Relaxed structures from a DFT study of the reaction Sn (adatom) + Al (top layer) → Sn (top layer) + Al (adatom) (an adatom's exchange into the top layer) on clean AlAs(110)

They can include metastable forms and reference structures, such as a clean host or a free molecule. Learned potentials proposed many of the starting structures, and made any amorphous part.

A slab (Al30As30H12Sn), relaxed in r2SCAN+rVV10 with the first 24 atoms held:
73
Lattice="12.0183 0 0 0 11.331 0 0 0 25" pbc="T T F"
H 0 0.912 6
H 4.006 0.912 6
H 8.012 0.912 6
H 2.003 3.366 6.041
H 6.009 3.366 6.041
H 10.015 3.366 6.041
H 0 6.578 6
H 4.006 6.578 6
H 8.012 6.578 6
H 2.003 9.031 6.041
H 6.009 9.031 6.041
H 10.015 9.031 6.041
Al 0 0 7.29
Al 4.006 0 7.29
Al 8.012 0 7.29
As 2.003 4.249 7.29
As 6.009 4.249 7.29
As 10.015 4.249 7.29
Al 0 5.665 7.29
Al 4.006 5.665 7.29
Al 8.012 5.665 7.29
As 2.003 9.915 7.29
As 6.009 9.915 7.29
As 10.015 9.915 7.29
As 8.02 1.345 9.322
As 12.011 1.345 9.322
As 4.006 1.366 9.301
Al 1.99 2.763 9.27
Al 6.022 2.763 9.27
Al 10.015 2.766 9.273
As 4.006 7.005 9.302
As 8.019 7.007 9.328
As 12.012 7.007 9.328
Al 2.004 8.418 9.255
Al 6.008 8.418 9.255
Al 10.015 8.433 9.275
Al 4.006 5.541 11.248
As 1.986 4.142 11.304
As 6.026 4.142 11.304
As 10.015 4.117 11.336
Al 8.022 5.572 11.303
Al 12.008 5.572 11.303
As 10.015 9.839 11.314
As 2.003 9.855 11.262
As 6.009 9.855 11.262
Al 0 11.271 11.313
Al 4.006 11.287 11.274
Al 8.012 11.271 11.313
As 4.006 6.967 13.184
Al 2.047 8.388 13.24
Al 5.965 8.388 13.24
As 4.006 1.452 13.256
As 0.004 7.018 13.305
As 8.008 7.018 13.305
As 0.046 1.336 13.364
As 7.966 1.336 13.364
Al 10.015 2.74 13.437
Al 10.015 8.422 13.354
Al 2.01 2.889 13.463
Al 6.002 2.888 13.463
Al 4.006 10.949 14.761
Al 0.024 5.17 14.888
Al 7.988 5.17 14.888
Al 8.045 10.793 14.896
Al 11.986 10.793 14.896
Al 4.006 5.727 15.311
As 2.093 9.644 15.406
As 5.919 9.644 15.406
As 10.015 4.019 15.524
As 2.064 4.139 15.556
As 5.948 4.139 15.555
As 10.015 9.578 15.563
Sn 4.007 8.062 16.99

A slab (Al30As30H12Sn), relaxed in r2SCAN+rVV10 with the first 24 atoms held:
73
Lattice="12.0183 0 0 0 11.331 0 0 0 25" pbc="T T F"
H 0 0.912 6
H 4.006 0.912 6
H 8.012 0.912 6
H 2.003 3.366 6.041
H 6.009 3.366 6.041
H 10.015 3.366 6.041
H 0 6.578 6
H 4.006 6.578 6
H 8.012 6.578 6
H 2.003 9.031 6.041
H 6.009 9.031 6.041
H 10.015 9.031 6.041
Al 0 0 7.29
Al 4.006 0 7.29
Al 8.012 0 7.29
As 2.003 4.249 7.29
As 6.009 4.249 7.29
As 10.015 4.249 7.29
Al 0 5.665 7.29
Al 4.006 5.665 7.29
Al 8.012 5.665 7.29
As 2.003 9.915 7.29
As 6.009 9.915 7.29
As 10.015 9.915 7.29
As 0 1.349 9.316
As 4.01 1.355 9.312
As 8.008 1.355 9.312
Al 2.003 2.765 9.267
Al 6.009 2.768 9.268
Al 10.016 2.765 9.267
As 0 7.002 9.325
As 4.005 7.005 9.322
As 8.013 7.005 9.322
Al 2.001 8.42 9.264
Al 6.009 8.418 9.262
Al 10.017 8.42 9.264
As 2.001 4.155 11.304
As 6.009 4.156 11.31
As 10.017 4.155 11.303
Al 0 5.585 11.318
Al 4.005 5.581 11.301
Al 8.014 5.581 11.301
As 2.022 9.838 11.279
As 6.009 9.81 11.291
As 9.997 9.838 11.279
Al 0 11.237 11.276
Al 4.023 11.257 11.278
Al 7.995 11.256 11.278
As 0 7.121 13.227
As 0 1.312 13.3
As 4.014 1.349 13.292
As 8.004 1.348 13.292
Al 1.984 2.734 13.336
Al 10.033 2.733 13.336
As 4.001 7.025 13.303
As 8.017 7.025 13.303
Al 6.009 2.784 13.384
Al 6.009 8.444 13.372
Al 2.013 8.49 13.361
Al 10.005 8.489 13.362
Al 4.011 10.833 14.845
Al 8.008 10.833 14.845
Al 4.026 5.216 14.908
Al 7.993 5.216 14.907
Al 0 10.808 14.869
Al 0.001 5.692 15.153
As 1.934 4.106 15.334
As 10.085 4.107 15.333
As 6.01 3.998 15.545
As 2.017 9.661 15.529
As 6.009 9.66 15.514
As 10.001 9.662 15.529
Sn 12.017 4.35 17.447

A slab (Al30As30H12Sn), relaxed in r2SCAN+rVV10 with the first 24 atoms held:
73
Lattice="12.0183 0 0 0 11.331 0 0 0 25" pbc="T T F"
H 0 0.912 6
H 4.006 0.912 6
H 8.012 0.912 6
H 2.003 3.366 6.041
H 6.009 3.366 6.041
H 10.015 3.366 6.041
H 0 6.578 6
H 4.006 6.578 6
H 8.012 6.578 6
H 2.003 9.031 6.041
H 6.009 9.031 6.041
H 10.015 9.031 6.041
Al 0 0 7.29
Al 4.006 0 7.29
Al 8.012 0 7.29
As 2.003 4.249 7.29
As 6.009 4.249 7.29
As 10.015 4.249 7.29
Al 0 5.665 7.29
Al 4.006 5.665 7.29
Al 8.012 5.665 7.29
As 2.003 9.915 7.29
As 6.009 9.915 7.29
As 10.015 9.915 7.29
Al 2.003 8.417 9.25
As 8.012 1.346 9.319
As 4.012 1.35 9.317
As 12.012 1.35 9.317
Al 2.003 2.754 9.257
Al 6.014 2.764 9.273
Al 10.01 2.764 9.274
As 4.012 7.011 9.315
As 8.012 7.003 9.328
As 12.012 7.011 9.315
Al 6.013 8.428 9.269
Al 10.011 8.428 9.269
As 2.003 9.856 11.249
As 6.013 4.134 11.322
As 10.011 4.134 11.322
As 2.003 4.168 11.264
Al 4.025 5.568 11.281
Al 8.012 5.571 11.307
Al 11.999 5.569 11.281
As 6.019 9.833 11.3
As 10.005 9.833 11.3
Al 4.021 11.266 11.297
Al 8.012 11.281 11.314
Al 12.003 11.266 11.297
Al 2.003 8.391 13.219
As 0.011 1.356 13.329
As 3.995 1.356 13.329
As 8.012 1.387 13.333
Al 2.003 2.82 13.322
As 4.021 6.992 13.258
As 8.012 7.01 13.307
As 12.003 6.992 13.258
Al 5.993 2.819 13.447
Al 10.031 2.819 13.447
Al 6.003 8.429 13.352
Al 10.02 8.429 13.352
Al 4.063 10.792 14.828
Al 8.012 10.836 14.842
Al 11.961 10.792 14.828
Al 8.012 5.196 14.918
Al 4.035 5.402 15.139
Al 11.988 5.403 15.139
As 2.003 4.032 15.438
As 2.003 9.605 15.386
As 6.033 9.624 15.52
As 9.991 9.624 15.52
As 6.007 4.046 15.581
As 10.017 4.047 15.582
Sn 2.003 6.796 16.524

A slab (Al30As30H12Sn), relaxed in r2SCAN+rVV10 with the first 24 atoms held:
73
Lattice="12.0183 0 0 0 11.331 0 0 0 25" pbc="T T F"
H 0 0.912 6
H 4.006 0.912 6
H 8.012 0.912 6
H 2.003 3.366 6.041
H 6.009 3.366 6.041
H 10.015 3.366 6.041
H 0 6.578 6
H 4.006 6.578 6
H 8.012 6.578 6
H 2.003 9.031 6.041
H 6.009 9.031 6.041
H 10.015 9.031 6.041
Al 0 0 7.29
Al 4.006 0 7.29
Al 8.012 0 7.29
As 2.003 4.249 7.29
As 6.009 4.249 7.29
As 10.015 4.249 7.29
Al 0 5.665 7.29
Al 4.006 5.665 7.29
Al 8.012 5.665 7.29
As 2.003 9.915 7.29
As 6.009 9.915 7.29
As 10.015 9.915 7.29
Al 2.003 8.413 9.245
As 8.009 1.346 9.323
As 4.016 1.357 9.309
As 12.011 1.357 9.31
Al 2.004 2.757 9.261
Al 6.016 2.771 9.276
Al 10.006 2.766 9.275
As 4.011 7.006 9.323
As 8.012 7.001 9.327
As 12.014 7.007 9.317
Al 6.014 8.423 9.269
Al 10.01 8.423 9.266
As 2.008 9.883 11.225
As 2.004 4.142 11.286
As 6.012 4.142 11.327
As 10.009 4.142 11.322
Al 4.011 5.562 11.292
Al 8.009 5.578 11.311
Al 12.013 5.551 11.276
As 6.024 9.821 11.306
As 9.998 9.833 11.294
Al 4.042 11.267 11.279
Al 8.009 11.286 11.323
Al 11.99 11.267 11.281
As 0.002 7.008 13.216
Al 2.003 8.413 13.171
As 12.015 1.348 13.307
As 4.014 1.355 13.296
As 8.014 1.399 13.35
As 3.997 6.981 13.283
As 8.015 7.017 13.313
Al 10.03 8.431 13.343
Al 2.002 2.788 13.36
Al 10.04 2.836 13.446
Al 5.991 8.417 13.364
Al 5.992 2.838 13.459
Al 4.108 10.832 14.817
Al 8.013 10.836 14.846
Al 11.918 10.817 14.826
Al 7.993 5.208 14.932
Al 3.947 5.385 15.202
As 2.011 9.684 15.356
As 2.061 3.875 15.492
Sn 0.107 5.655 15.535
As 6.035 9.623 15.533
As 9.986 9.609 15.528
As 9.993 4.043 15.607
As 5.988 4.074 15.587
Al 2.302 7.25 16.286
